Relaxed structures from a DFT study of these cases:
- a Ga vacancy with added H near the interface of amorphous Al2O3 on amorphous InGa3Zn2O8
- a Ga vacancy near the interface of amorphous Al2O3 on amorphous InGa3Zn2O8

They can include metastable forms and reference structures, such as a clean host or a free molecule. Learned potentials proposed many of the starting structures, and made any amorphous part.

A periodic cell (Al52Ga29In10O158Zn20, charge +1, net moment 2 μB), relaxed in r2SCAN:
269
Lattice="11 0 0 0 11 0 0 0 25.3497" pbc="T T T"
Ga 8.378 3.86 0.23
O 7.875 9.378 0.219
O 0.262 9.913 0.231
In 2.529 3.928 0.424
Zn 3.609 0.717 0.647
Zn 7.603 0.353 0.68
Ga 9.589 9.07 0.908
Ga 5.572 5.205 0.982
O 5.863 7.169 0.956
O 3.71 5.512 1.128
Ga 3.244 7.323 1.056
O 5.792 3.184 1.218
O 8.918 5.415 1.198
In 10.921 6.158 1.21
O 1.413 7.737 1.207
O 9.006 2.764 1.606
O 0.384 0.965 1.74
O 3.003 2.322 1.667
Zn 10.962 2.865 1.692
O 3.272 10.118 1.657
Zn 1.408 9.84 1.855
O 6.323 0.384 2.137
O 9.004 10.541 2.103
O 0.786 4.484 2.336
O 9.842 7.764 2.316
Ga 6.029 2.097 2.644
Zn 8.315 6.369 2.836
O 3.898 7.838 2.753
O 5.983 5.433 2.858
Ga 10.284 0.372 3.135
Ga 5.634 7.267 3.062
Zn 8.732 3.573 3.293
O 7.283 7.955 3.312
Ga 2.824 2.043 3.446
Ga 3.798 9.885 3.38
In 7.312 9.997 3.393
O 0.369 9.823 3.563
O 4.646 2.533 3.914
O 1.031 6.741 3.915
Ga 10.746 8.056 3.916
O 7.235 2.434 4.021
Zn 4.795 4.566 4.028
O 2.796 0.359 4.062
Ga 1.274 4.845 4.096
O 9.967 1.844 4.237
O 8.753 5.146 4.319
O 5.407 9.959 4.28
Zn 2.87 7.167 4.441
O 1.739 2.965 4.56
O 3.124 5.203 4.782
O 8.65 10.652 4.893
O 3.002 8.997 5.024
O 5.085 7.307 5.124
Zn 1.576 10.351 5.103
Ga 8.272 1.453 5.248
Ga 5.51 2.39 5.614
O 10.007 7.939 5.567
Zn 10.779 2.814 5.77
O 5.896 4.237 5.779
O 0.509 4.663 5.844
Ga 4.8 9.033 5.785
O 6.64 1.075 6.234
In 7.863 4.863 6.21
Zn 4.783 5.992 6.419
O 8.814 2.784 6.503
Zn 10.703 6.3 6.54
In 2.435 3.843 6.552
In 9.061 9.487 6.619
O 0.426 10.281 6.59
O 4.033 2.415 6.768
O 7.018 9.067 7.07
O 4.561 10.189 7.175
O 1.36 7.057 7.301
O 0.973 2.339 7.366
O 9.137 5.766 7.497
Ga 0.798 8.724 7.64
Zn 1.566 0.467 7.715
Ga 6.329 10.722 7.663
O 3.662 5.115 7.782
O 6.191 6.082 7.772
O 8.634 0.089 8.12
In 8.031 2.165 8.443
O 10.07 8.716 8.378
Ga 4.414 1.886 8.489
Ga 5.4 4.649 8.69
Zn 2.68 6.678 8.719
O 4.202 7.876 8.698
O 1.917 9.636 8.716
O 6.11 1.267 8.769
In 6.32 7.901 8.781
O 3.183 0.679 8.946
O 7.106 3.973 8.877
Ga 3.835 9.68 8.997
Ga 0.295 2.682 9.094
Zn 8.771 5.094 9.255
O 9.6 3.212 9.501
O 5.787 9.864 9.532
O 0.132 0.847 9.639
O 4.447 3.319 9.678
O 1.523 3.9 9.679
Ga 9.514 10.897 9.782
Ga 9.57 7.848 9.891
O 7.812 7.295 10.079
Zn 1.764 10.99 10.302
O 10.046 6.168 10.505
O 1.838 6.991 10.478
O 8.225 1.029 10.586
O 5.146 6.065 10.642
Zn 6.352 0.346 10.652
Ga 2.93 3.246 10.748
O 9.856 9.448 10.937
O 3.089 9.753 11.035
In 0.878 5.312 11.278
O 2.319 1.623 11.399
In 9.168 2.58 11.69
O 5.666 6.019 11.735
Zn 8.442 6.321 11.846
Ga 2.388 8.175 11.777
O 2.92 4.516 12.02
O 5.257 1.068 12.06
O 10.999 3.477 12.094
O 8.202 4.47 12.12
Zn 3.617 0.144 12.363
O 10.253 0.978 12.829
Ga 1.025 1.547 12.76
Ga 10.03 9.214 12.805
O 3.644 7.564 12.874
O 8.574 7.921 12.959
O 0.716 8.368 12.972
O 0.45 5.695 13.334
O 1.97 0.011 13.398
Ga 6.105 1.939 13.401
Zn 4.172 4.546 13.375
O 7.966 2.155 13.593
O 5.938 3.777 13.598
Al 7.825 4.088 13.81
Al 0.144 4.061 13.891
O 6.713 10.249 13.865
O 1.315 2.736 14.061
Ga 7.28 8.571 14.105
Al 0.7 7.121 14.281
O 9.684 10.011 14.448
Ga 9.448 0.961 14.613
O 9.507 3.972 14.6
Al 3.788 7.566 14.588
O 7.543 5.667 14.705
O 4.252 5.767 14.932
O 5.816 7.662 14.977
O 5.516 1.483 15.133
O 3.404 9.316 15.085
Al 2.06 10.509 15.063
O 2.153 6.859 15.195
Al 6.491 0.018 15.409
O 10.339 7.345 15.404
O 3.267 3.506 15.535
Al 5.921 5.821 15.54
Al 1.594 2.564 15.807
O 0.832 4.333 15.842
Al 2.582 5.185 15.799
Al 8.773 6.517 15.757
O 10.554 1.897 15.931
O 8.154 8.289 15.908
O 8.121 0.433 15.965
O 2.377 0.97 16.005
Al 10.017 9.062 15.986
O 0.746 9.714 15.992
Al 4.777 2.817 16.135
Al 9.87 3.573 16.382
O 5.879 4.197 16.427
O 5.765 9.872 16.501
Al 4.106 9.412 16.695
Al 6.433 8.204 16.787
O 9.055 5.202 16.917
O 8.155 2.917 16.999
O 6.802 6.409 17.115
O 4.336 7.737 17.137
Al 7.373 4.462 17.365
Al 8.086 1.269 17.524
O 4.418 2.027 17.645
O 2.696 5.385 17.556
O 1.666 2.607 17.747
Al 1.263 9.681 17.716
O 3.005 10.244 17.66
Al 2.81 1.076 17.887
O 10.26 9.158 18.008
Al 3.033 7.037 18.136
O 10.434 3.506 18.186
O 1.538 8.009 18.166
O 6.633 0.659 18.318
Al 1.337 4.385 18.308
O 6.968 8.581 18.438
O 9.471 0.854 18.524
Al 0.043 1.838 18.507
O 1.009 0.242 18.552
O 0.251 5.764 18.55
Al 9.592 5.093 18.918
Al 7.38 6.879 18.924
Al 10.899 7.466 18.898
O 9.131 6.918 19.02
O 7.609 4.859 19.076
Al 5.242 1.626 19.192
Al 9.558 10.262 19.328
Al 6.493 10.116 19.36
O 3.517 0.99 19.648
O 4.869 9.394 19.701
O 3.557 6.85 19.789
O 2.011 4.279 20.045
O 6.054 2.989 20.114
O 6.073 6.508 20.079
O 0.602 1.922 20.222
O 8.062 10.081 20.225
Al 1.11 0.171 20.449
Al 6.25 4.769 20.528
O 5.83 0.534 20.615
O 9.886 4.748 20.646
O 0.321 7.537 20.622
O 2.252 9.774 20.59
Al 5.02 7.876 20.678
O 10.57 10.32 20.735
Al 3.916 10.545 20.669
Al 3.039 5.538 20.822
Al 1.417 3.062 21.222
O 4.478 4.686 21.431
Al 6.657 1.898 21.468
Al 0.14 5.874 21.498
Al 1.851 8.176 21.522
O 6.347 8.585 21.705
O 1.882 6.268 21.925
O 3.7 8.164 21.935
Al 7.707 9.589 21.901
O 8.343 2.38 21.961
O 7.284 4.928 22.035
Al 8.984 4.267 22.138
O 1.12 0.421 22.25
O 2.796 2.477 22.236
O 0.497 3.988 22.374
O 4.036 10.944 22.486
Al 10.737 10.195 22.562
Al 4.222 3.438 22.671
O 9.875 6.068 22.727
O 9.209 9.078 22.701
O 5.723 2.52 22.84
O 7.204 0.098 22.875
Al 2.591 0.845 23.027
O 0.918 8.842 23.019
Al 8.529 1.367 23.432
Al 6.669 5.768 23.481
Al 9.325 7.493 23.522
O 5.108 6.418 23.65
Al 4.28 7.916 23.551
Al 5.482 10.783 23.552
O 10.043 0.506 23.839
O 9.336 3.824 23.94
Al 0.104 3.981 24.055
O 7.68 7.112 24.052
O 5.44 9.139 24.239
O 4.107 3.508 24.433
O 2.158 0.586 24.68
O 2.926 8.017 24.681
O 7.611 1.947 24.848
Al 5.777 2.625 24.761
O 6.706 4.554 24.837
Al 1.099 8.403 24.768
O 5.19 0.895 24.886
O 0.983 5.183 24.989
O 10.331 7.699 24.971
O 0.555 2.617 25.085
Al 6.678 8.173 25.099
Al 0.441 0.775 25.19

A periodic cell (Al52Ga29In10O158Zn20, charge +1, net moment 2 μB), relaxed in r2SCAN:
269
Lattice="11 0 0 0 11 0 0 0 25.3497" pbc="T T T"
Ga 8.379 3.852 0.226
O 7.874 9.374 0.221
O 0.26 9.906 0.229
In 2.53 3.924 0.425
Zn 3.608 0.713 0.649
Zn 7.601 0.349 0.684
Ga 9.588 9.063 0.908
Ga 5.573 5.194 0.981
O 5.874 7.163 0.96
O 3.713 5.508 1.126
Ga 3.237 7.317 1.06
O 5.793 3.178 1.217
O 8.918 5.405 1.198
In 10.92 6.151 1.21
O 1.409 7.731 1.208
O 9.015 2.751 1.595
O 0.387 0.957 1.734
O 3.005 2.32 1.671
Zn 10.971 2.858 1.687
O 3.276 10.108 1.653
Zn 1.41 9.84 1.851
O 6.328 0.384 2.148
O 9.004 10.533 2.104
O 0.788 4.479 2.337
O 9.844 7.759 2.319
Ga 6.032 2.1 2.65
Zn 8.319 6.364 2.835
O 3.902 7.829 2.755
O 5.988 5.426 2.857
Ga 5.641 7.263 3.038
Ga 10.287 0.365 3.13
Zn 8.749 3.562 3.28
O 7.285 7.946 3.324
Ga 3.8 9.877 3.378
In 7.315 9.989 3.4
Ga 2.833 2.046 3.452
O 0.375 9.82 3.561
O 4.652 2.542 3.92
O 1.041 6.736 3.916
Ga 10.756 8.051 3.916
O 7.245 2.442 4.021
Zn 4.802 4.58 4.043
O 2.809 0.358 4.058
Ga 1.275 4.84 4.099
O 9.971 1.837 4.23
O 8.779 5.135 4.304
O 5.409 9.942 4.28
Zn 2.883 7.154 4.458
O 1.733 2.955 4.564
O 3.121 5.188 4.786
O 8.655 10.647 4.895
O 2.999 8.994 5.02
O 5.071 7.29 5.144
Zn 1.582 10.358 5.098
Ga 8.277 1.448 5.243
Ga 5.516 2.4 5.62
O 10.021 7.941 5.569
Zn 10.805 2.796 5.759
O 5.915 4.247 5.787
O 0.511 4.66 5.848
Ga 4.791 9.022 5.784
O 6.641 1.072 6.225
In 7.899 4.832 6.189
O 8.829 2.772 6.499
Zn 4.821 5.987 6.462
Zn 10.713 6.301 6.545
In 2.441 3.853 6.562
In 9.076 9.488 6.625
O 0.448 10.284 6.593
O 4.036 2.416 6.768
O 7.035 9.073 7.084
O 4.564 10.17 7.181
O 1.379 7.055 7.299
O 0.984 2.335 7.367
O 9.137 5.762 7.488
Ga 0.821 8.724 7.635
Zn 1.582 0.467 7.724
Ga 6.329 10.723 7.655
O 3.67 5.11 7.802
O 6.185 6.088 7.848
O 8.656 0.091 8.122
In 8.042 2.16 8.443
O 10.095 8.712 8.372
Ga 4.42 1.884 8.486
Zn 2.691 6.674 8.728
O 4.213 7.871 8.746
O 1.927 9.63 8.731
O 6.118 1.265 8.759
Ga 5.409 4.655 8.757
In 6.34 7.924 8.802
O 7.114 3.959 8.884
O 3.196 0.673 8.956
Ga 3.844 9.677 9.014
Ga 0.298 2.68 9.09
Zn 8.761 5.101 9.251
O 9.606 3.214 9.501
O 5.788 9.875 9.546
O 0.141 0.848 9.644
O 4.449 3.3 9.69
O 1.525 3.897 9.675
Ga 9.523 10.902 9.789
Ga 9.611 7.85 9.889
O 7.853 7.304 10.07
Zn 1.767 10.981 10.312
O 10.066 6.162 10.495
O 1.836 6.997 10.482
O 8.229 1.03 10.586
Zn 6.352 0.361 10.659
Ga 2.926 3.237 10.745
O 5.348 5.663 10.938
O 9.884 9.452 10.938
O 5.327 6.869 11.133
O 3.093 9.748 11.065
In 0.882 5.308 11.277
O 2.313 1.622 11.403
In 9.161 2.591 11.687
Zn 8.467 6.336 11.837
Ga 2.374 8.174 11.791
O 2.898 4.519 12.006
O 5.246 1.092 12.056
O 0.001 3.47 12.098
O 8.213 4.492 12.11
Zn 3.608 0.166 12.373
O 10.237 0.985 12.835
Ga 1.01 1.56 12.759
Ga 10.035 9.222 12.81
O 3.594 7.495 12.905
O 8.581 7.929 12.957
O 0.718 8.368 12.984
Zn 4.214 4.684 13.28
O 0.452 5.694 13.337
O 1.953 0.017 13.398
Ga 6.079 1.997 13.385
O 7.942 2.184 13.575
O 5.933 3.838 13.564
Al 7.829 4.11 13.795
O 6.706 10.242 13.845
Al 0.142 4.062 13.895
O 1.311 2.737 14.068
Ga 7.282 8.57 14.101
Al 0.7 7.116 14.29
O 9.685 10.013 14.454
Ga 9.445 0.964 14.616
O 9.503 3.973 14.598
Al 3.78 7.561 14.624
O 7.547 5.677 14.705
O 4.248 5.76 14.938
O 5.812 7.659 14.969
O 5.504 1.502 15.111
O 3.396 9.32 15.075
Al 2.048 10.511 15.059
O 2.145 6.853 15.219
Al 6.477 0.029 15.378
O 10.336 7.344 15.409
Al 5.922 5.815 15.535
O 3.247 3.499 15.572
Al 1.592 2.562 15.814
Al 2.578 5.173 15.805
Al 8.771 6.518 15.762
O 8.103 0.445 15.947
O 10.547 1.894 15.933
O 0.816 4.33 15.853
O 8.151 8.291 15.905
O 2.37 0.963 16.009
Al 10.017 9.06 15.99
O 0.745 9.709 15.995
Al 4.764 2.819 16.136
Al 9.87 3.574 16.382
O 5.88 4.191 16.419
O 5.761 9.879 16.48
Al 4.102 9.423 16.686
Al 6.432 8.21 16.775
O 9.05 5.2 16.919
O 8.155 2.915 17.001
O 6.794 6.41 17.11
O 4.318 7.74 17.112
Al 7.37 4.456 17.363
Al 8.079 1.264 17.516
O 4.419 2.016 17.643
O 2.69 5.384 17.562
Al 1.261 9.68 17.718
O 3.003 10.241 17.664
O 1.658 2.6 17.754
Al 2.806 1.074 17.89
O 10.253 9.155 18.007
Al 3.025 7.038 18.131
O 10.429 3.504 18.19
O 1.531 8.008 18.17
O 6.631 0.654 18.318
Al 1.329 4.382 18.308
O 6.957 8.582 18.429
O 9.465 0.848 18.518
Al 0.036 1.835 18.509
O 1.003 0.237 18.556
O 0.244 5.763 18.553
Al 9.585 5.091 18.918
Al 7.371 6.88 18.917
Al 10.892 7.465 18.9
O 9.122 6.918 19.017
O 7.601 4.858 19.074
Al 5.24 1.621 19.192
Al 9.554 10.259 19.328
Al 6.489 10.114 19.359
O 3.514 0.988 19.651
O 4.866 9.392 19.702
O 3.556 6.849 19.784
O 2.008 4.275 20.044
O 6.051 2.986 20.113
O 6.07 6.507 20.078
O 0.596 1.917 20.225
O 8.058 10.072 20.224
Al 1.105 0.167 20.451
Al 6.248 4.768 20.525
O 5.829 0.531 20.614
O 9.879 4.745 20.646
O 0.313 7.535 20.624
O 2.248 9.77 20.591
Al 5.016 7.873 20.678
O 10.565 10.318 20.736
Al 3.912 10.542 20.669
Al 3.036 5.536 20.816
Al 1.415 3.058 21.221
O 4.475 4.685 21.429
Al 6.654 1.896 21.466
Al 0.136 5.869 21.496
Al 1.847 8.172 21.522
O 6.342 8.58 21.708
O 1.879 6.265 21.92
O 3.696 8.158 21.936
Al 7.704 9.582 21.901
O 8.34 2.375 21.961
O 7.28 4.924 22.034
Al 8.981 4.262 22.138
O 2.793 2.473 22.237
O 1.118 0.415 22.252
O 0.497 3.986 22.372
O 4.034 10.94 22.487
Al 10.734 10.189 22.562
Al 4.219 3.435 22.67
O 9.873 6.063 22.728
O 9.206 9.072 22.701
O 5.72 2.516 22.839
O 7.202 0.091 22.876
Al 2.59 0.841 23.027
O 0.914 8.836 23.019
Al 8.525 1.36 23.431
Al 6.667 5.763 23.481
Al 9.325 7.488 23.522
Al 4.277 7.911 23.552
Al 5.48 10.777 23.553
O 5.107 6.413 23.656
O 10.04 0.5 23.838
O 9.337 3.817 23.937
Al 0.104 3.977 24.052
O 7.679 7.107 24.051
O 5.437 9.133 24.242
O 4.107 3.504 24.432
O 2.159 0.579 24.68
O 2.923 8.01 24.682
O 7.608 1.942 24.847
Al 5.776 2.618 24.76
O 6.707 4.548 24.835
Al 1.096 8.397 24.768
O 5.189 0.889 24.888
O 0.983 5.178 24.989
O 10.328 7.692 24.972
O 0.559 2.611 25.08
Al 6.678 8.169 25.097
Al 0.44 0.769 25.185

A periodic cell (Al52Ga29In10O158Zn20, net moment 1 μB), relaxed in r2SCAN:
269
Lattice="11 0 0 0 11 0 0 0 25.3497" pbc="T T T"
Ga 8.381 3.851 0.187
O 7.851 9.354 0.24
O 0.308 9.872 0.269
In 2.557 3.884 0.429
Zn 7.529 0.329 0.699
Zn 3.634 0.626 0.697
O 5.634 7.164 0.764
Ga 9.594 9.069 0.894
Ga 5.569 5.227 1.039
O 8.943 5.408 1.13
Ga 3.467 7.318 1.063
O 5.811 3.198 1.237
O 3.705 5.442 1.189
In 10.971 6.16 1.207
O 1.524 7.686 1.209
O 9.047 2.739 1.528
Zn 10.993 2.846 1.629
O 0.403 0.96 1.732
O 3.03 2.263 1.689
O 3.331 10.035 1.748
Zn 1.47 9.648 1.886
O 8.99 10.522 2.111
O 6.289 0.385 2.221
O 0.768 4.462 2.31
O 9.851 7.764 2.288
Ga 6.029 2.128 2.678
Zn 8.265 6.35 2.702
O 5.987 5.509 2.912
O 3.931 7.753 2.886
Ga 10.309 0.346 3.095
Zn 8.806 3.543 3.202
O 7.28 7.914 3.231
In 7.285 9.957 3.412
Ga 2.837 1.999 3.474
Ga 3.856 9.779 3.491
Ga 5.617 7.283 3.553
O 0.383 9.8 3.571
O 4.647 2.573 3.941
O 0.939 6.731 3.93
Ga 10.673 8.055 3.927
O 7.29 2.506 3.982
Zn 4.744 4.613 4.035
O 2.918 0.318 4.132
Ga 1.215 4.818 4.065
O 9.947 1.795 4.216
O 8.844 5.15 4.176
O 5.448 9.612 4.389
O 1.689 2.91 4.546
Zn 2.771 7.121 4.495
O 3.033 5.178 4.7
O 8.588 10.636 4.914
Zn 1.617 10.332 5.093
Ga 8.246 1.455 5.216
O 2.995 8.908 5.151
O 5.147 7.136 5.391
O 9.916 7.96 5.577
Ga 5.451 2.447 5.661
Zn 10.818 2.73 5.711
O 5.941 4.273 5.791
O 0.398 4.651 5.783
In 7.97 4.766 6.003
Ga 4.712 8.858 6.101
O 6.606 1.121 6.163
O 8.796 2.772 6.5
Zn 10.633 6.297 6.527
In 2.34 3.923 6.556
In 8.932 9.463 6.625
O 0.456 10.372 6.566
Zn 4.867 5.788 6.74
O 3.982 2.52 6.779
O 6.906 9.064 7.136
O 4.552 10.459 7.07
O 0.955 2.357 7.325
O 9.012 5.749 7.438
O 1.169 7.138 7.354
Ga 0.755 8.844 7.617
Ga 6.335 10.823 7.613
Zn 1.605 0.532 7.686
O 3.357 5.216 7.752
O 8.511 0.117 8.052
O 4.195 8.077 8.053
O 6.074 5.96 8.24
O 10.042 8.952 8.436
Ga 4.39 2.018 8.488
In 8.039 2.212 8.483
Zn 2.654 6.794 8.636
O 6.087 1.363 8.741
O 1.961 9.655 8.709
Ga 3.853 9.845 8.778
In 6.245 7.932 8.903
O 3.156 0.786 8.957
Ga 0.334 2.627 9.079
Zn 8.875 5.087 9.245
O 9.671 3.188 9.467
O 7.285 3.901 9.475
Ga 5.678 4.712 9.486
O 0.132 0.787 9.554
O 5.643 9.934 9.552
O 1.517 3.857 9.676
Ga 9.507 10.844 9.686
O 4.425 3.363 9.773
Ga 9.662 7.93 9.912
O 7.895 7.488 10.096
Zn 1.737 10.924 10.315
O 10.125 6.215 10.389
O 8.227 0.984 10.528
O 1.94 7.001 10.484
Zn 6.284 0.444 10.683
Ga 2.875 3.211 10.791
O 5.29 7.138 10.868
O 9.986 9.499 10.972
O 5.296 5.831 11.094
O 3.027 9.752 11.169
In 0.871 5.309 11.251
O 2.232 1.592 11.398
In 9.093 2.599 11.643
Zn 8.423 6.448 11.777
Ga 2.35 8.178 11.851
O 5.14 1.268 12.046
O 2.761 4.484 12.042
O 10.984 3.413 12.084
O 8.357 4.628 12.098
Zn 3.551 0.222 12.387
Ga 0.937 1.566 12.759
Ga 10.052 9.233 12.841
O 10.147 1.018 12.924
Zn 4.101 5.473 12.865
O 8.604 7.978 12.948
O 3.528 7.393 12.995
O 0.71 8.322 13.032
Ga 5.9 2.33 13.335
O 7.735 2.373 13.329
O 0.41 5.664 13.343
O 1.871 0.022 13.418
O 5.904 4.221 13.62
Al 7.953 4.167 13.739
O 6.706 10.217 13.738
Al 0.138 4.016 13.875
O 1.286 2.695 14.101
Ga 7.261 8.55 14.08
Al 0.636 7.063 14.347
O 9.769 9.993 14.515
O 9.532 3.782 14.599
Ga 9.605 0.893 14.738
O 7.679 5.661 14.714
Al 3.736 7.535 14.757
O 4.14 5.732 14.916
O 5.829 7.524 14.875
O 5.493 1.586 15.029
Al 5.893 5.494 15.061
O 3.381 9.323 15.056
Al 2.023 10.498 15.063
Al 6.477 0.075 15.226
O 2.077 6.845 15.292
O 10.292 7.307 15.488
O 3.221 3.455 15.649
Al 1.612 2.531 15.845
Al 2.573 5.132 15.797
O 8.087 0.532 15.853
O 0.804 4.294 15.889
Al 8.669 6.555 15.93
O 8.124 8.353 15.878
O 2.394 0.926 16.029
Al 10.036 9.017 16.037
O 0.768 9.678 16.037
O 10.626 1.833 16.07
Al 4.754 2.819 16.16
O 5.788 9.871 16.338
Al 9.908 3.557 16.407
O 5.887 4.199 16.373
Al 4.136 9.472 16.647
Al 6.397 8.132 16.703
O 9.121 5.155 16.935
O 8.16 2.917 17.02
O 4.317 7.751 17.013
O 7.006 6.418 17.106
Al 7.379 4.493 17.323
Al 8.066 1.257 17.489
O 2.7 5.365 17.56
O 4.457 1.984 17.654
Al 1.308 9.657 17.744
O 3.048 10.224 17.691
O 1.688 2.566 17.782
Al 2.835 1.06 17.91
O 10.263 9.124 18.023
Al 3.051 7.018 18.099
O 10.461 3.478 18.216
O 1.559 7.988 18.195
O 6.638 0.608 18.294
Al 1.338 4.357 18.303
O 6.908 8.57 18.375
O 9.457 0.81 18.489
Al 0.046 1.797 18.477
O 1.013 0.204 18.571
O 0.265 5.743 18.585
Al 9.593 5.063 18.911
Al 7.397 6.891 18.893
Al 10.911 7.443 18.911
O 9.144 6.907 19.018
O 7.618 4.825 19.064
Al 5.276 1.587 19.201
Al 6.497 10.079 19.34
Al 9.563 10.238 19.325
O 3.545 0.969 19.664
O 3.602 6.821 19.749
O 4.871 9.372 19.7
O 2.029 4.246 20.033
O 6.092 2.95 20.113
O 6.104 6.49 20.06
O 0.594 1.894 20.222
O 8.068 10.01 20.204
Al 1.093 0.157 20.466
Al 6.291 4.743 20.495
O 5.875 0.5 20.612
O 9.886 4.734 20.648
O 0.31 7.534 20.64
O 2.236 9.763 20.589
Al 5.037 7.845 20.664
Al 3.908 10.506 20.673
Al 3.065 5.509 20.782
O 10.552 10.314 20.755
Al 1.428 3.038 21.206
O 4.492 4.629 21.379
Al 6.684 1.867 21.469
Al 0.149 5.851 21.492
Al 1.852 8.159 21.519
O 6.361 8.552 21.691
O 1.906 6.251 21.884
O 3.698 8.179 21.9
Al 7.717 9.556 21.892
O 8.367 2.342 21.969
O 7.304 4.89 22.027
Al 8.998 4.228 22.13
O 2.797 2.453 22.239
O 1.12 0.398 22.272
O 0.517 3.976 22.358
O 4.046 10.943 22.48
Al 4.237 3.41 22.649
Al 10.743 10.161 22.58
O 9.896 6.041 22.743
O 9.214 9.045 22.714
O 5.729 2.474 22.84
O 7.227 0.072 22.873
Al 2.599 0.826 23.037
O 0.94 8.817 23.033
Al 8.547 1.337 23.45
Al 6.67 5.746 23.458
O 5.101 6.378 23.464
Al 9.337 7.46 23.539
Al 4.301 7.893 23.505
Al 5.494 10.791 23.538
O 10.054 0.459 23.872
O 9.365 3.77 23.922
Al 0.134 3.948 24.04
O 7.678 7.088 24.064
O 5.451 9.137 24.184
O 4.118 3.475 24.418
O 2.204 0.522 24.697
O 2.983 7.986 24.674
O 7.602 1.923 24.849
Al 5.778 2.617 24.77
O 6.7 4.549 24.833
Al 1.164 8.362 24.778
O 5.217 0.864 24.92
O 0.618 2.571 25.046
O 1.001 5.144 24.988
O 10.362 7.684 24.976
Al 6.651 8.167 25.074
Al 0.485 0.723 25.207
